Relaxed structures from a DFT study of the gas-phase addition MoOF4 + NH3 → Mo(NH2)(OH)F4

They can include metastable forms and fragments. Learned potentials proposed many of the starting structures.

A free molecule (4 F, 3 H, 1 Mo, 1 N and 1 O atoms, singlet), relaxed in ωB97X-D3(BJ):
10
pbc="F F F"
Mo -0.003 -0.446 -0.015
F -1.379 -0.228 -1.206
F 1.055 -0.345 1.478
F 0.759 -1.987 -0.794
F -1.03 -1.706 0.869
N -0.701 1.191 0.684
H -1.45 1.711 0.245
H -0.319 1.656 1.498
O 1.257 0.372 -1.113
H 1.811 -0.217 -1.646

The reactants' complex (4 F, 3 H, 1 Mo, 1 N and 1 O atoms, singlet), relaxed in ωB97X-D3(BJ):
10
pbc="F F F"
Mo -0.741 -0.144 -0.575
F -1.476 1.152 0.522
F 0.526 -1.15 -1.476
F 0.296 1.34 -1.246
F -2.006 -0.109 -1.884
O -1.216 -1.402 0.398
N 0.954 0.044 0.904
H 1.515 -0.802 0.943
H 1.533 0.814 0.577
H 0.615 0.256 1.838
